Relaxed structures: I41/amd Sn(100) on P-6m2 ZrTe(10-10)

4 cells of Sn(100) on 5 of ZrTe(10-10), with [012] along [2-423]; the film is strained by +2.9% and −4.2% in the plane and +0.6% along its normal. The learned potential PET-MAD placed the film on the substrate, for up to three pairs of terminations. DFT then relaxed up to 6 Å on each side of the interface, with the rest of the substrate held and the rest of the film rigid, and the same atoms of each slab alone.

The interface (Sn32Te20Zr20), relaxed in r2SCAN+rVV10:
72
Lattice="-7.5708 3.8735 0 -3.7854 -7.747 0 0 0 35.84" pbc="T T F"
Zr -9.476 -3.872 6.678
Zr -5.69 -3.872 6.678
Zr -1.905 -3.872 6.678
Zr -5.69 0.001 6.678
Zr -1.905 0.001 6.678
Te -3.796 -5.81 7.43
Te -7.581 -1.937 7.43
Te -3.796 -1.937 7.43
Te -7.581 1.937 7.43
Te -3.796 1.937 7.43
Zr -7.574 -3.875 9.639
Zr -3.788 -3.875 9.639
Zr -7.574 -0.001 9.639
Zr -3.788 -0.001 9.639
Zr -0.003 -0.001 9.639
Te -5.681 -5.811 10.754
Te -9.466 -1.938 10.754
Te -5.681 -1.938 10.754
Te -1.895 -1.938 10.754
Te -5.681 1.936 10.754
Zr -9.465 -3.873 12.937
Zr -5.678 -3.874 12.934
Zr -9.461 -0.002 12.935
Zr -5.675 -0.002 12.936
Zr -1.892 -0.001 12.937
Te -7.571 -5.808 14.016
Te -3.785 -5.809 14.018
Te -7.57 -1.937 14.017
Te -3.783 -1.942 14.015
Te -7.569 1.934 14.018
Zr -11.348 -3.874 16.166
Zr -7.567 -3.87 16.168
Zr -3.779 -3.875 16.173
Zr -7.57 -0.003 16.172
Zr -3.782 -0.003 16.155
Te -5.676 -5.82 17.387
Te -9.459 -1.94 17.389
Te -5.673 -1.931 17.385
Te -1.892 -1.931 17.395
Te -5.668 1.933 17.396
Sn -3.526 -4.682 20.746
Sn -8.233 0.082 20.74
Sn -6.34 -5.705 20.754
Sn -10.221 -3.75 20.771
Sn -7.361 -2.843 20.753
Sn -4.549 -1.823 20.771
Sn -1.696 -0.884 20.765
Sn -5.408 1.098 20.764
Sn -6.893 -4.154 23.489
Sn -3.998 -3.374 23.477
Sn -10.623 -2.397 23.479
Sn -1.213 -2.229 23.487
Sn -7.839 -1.246 23.467
Sn -4.942 -0.452 23.517
Sn -2.163 0.672 23.524
Sn -5.889 2.454 23.504
Sn -6.333 -5.86 26.443
Sn -3.6 -4.574 26.443
Sn -10.224 -3.606 26.443
Sn -7.279 -2.955 26.443
Sn -4.546 -1.669 26.443
Sn -1.601 -1.018 26.443
Sn -8.225 -0.05 26.443
Sn -5.493 1.236 26.443
Sn -3.076 -6.221 29.23
Sn -6.891 -4.183 29.232
Sn -4.022 -3.316 29.23
Sn -1.213 -2.246 29.232
Sn -7.837 -1.278 29.232
Sn -4.969 -0.411 29.23
Sn -2.159 0.659 29.232
Sn -5.915 2.494 29.23

The strained slab of I41/amd Sn(100) alone (Sn32), relaxed in r2SCAN+rVV10:
32
Lattice="-7.5708 3.8735 0 -3.7854 -7.747 0 0 0 21.6" pbc="T T F"
Sn -6.388 -5.689 6.649
Sn -3.535 -4.758 6.648
Sn -10.159 -3.79 6.648
Sn -7.335 -2.784 6.648
Sn -4.481 -1.853 6.649
Sn -1.657 -0.847 6.649
Sn -8.281 0.121 6.648
Sn -5.427 1.052 6.649
Sn -6.88 -4.186 9.352
Sn -3.99 -3.36 9.352
Sn -10.614 -2.391 9.352
Sn -1.202 -2.249 9.352
Sn -7.827 -1.281 9.352
Sn -4.936 -0.455 9.352
Sn -2.149 0.656 9.353
Sn -5.882 2.451 9.352
Sn -6.322 -5.875 12.292
Sn -3.589 -4.589 12.292
Sn -10.214 -3.621 12.292
Sn -7.268 -2.97 12.292
Sn -4.536 -1.684 12.292
Sn -1.59 -1.033 12.292
Sn -8.215 -0.065 12.292
Sn -5.482 1.221 12.292
Sn -3.065 -6.236 15.079
Sn -6.88 -4.198 15.08
Sn -4.012 -3.331 15.079
Sn -1.202 -2.261 15.08
Sn -7.827 -1.293 15.08
Sn -4.958 -0.426 15.079
Sn -2.148 0.644 15.08
Sn -5.904 2.479 15.079
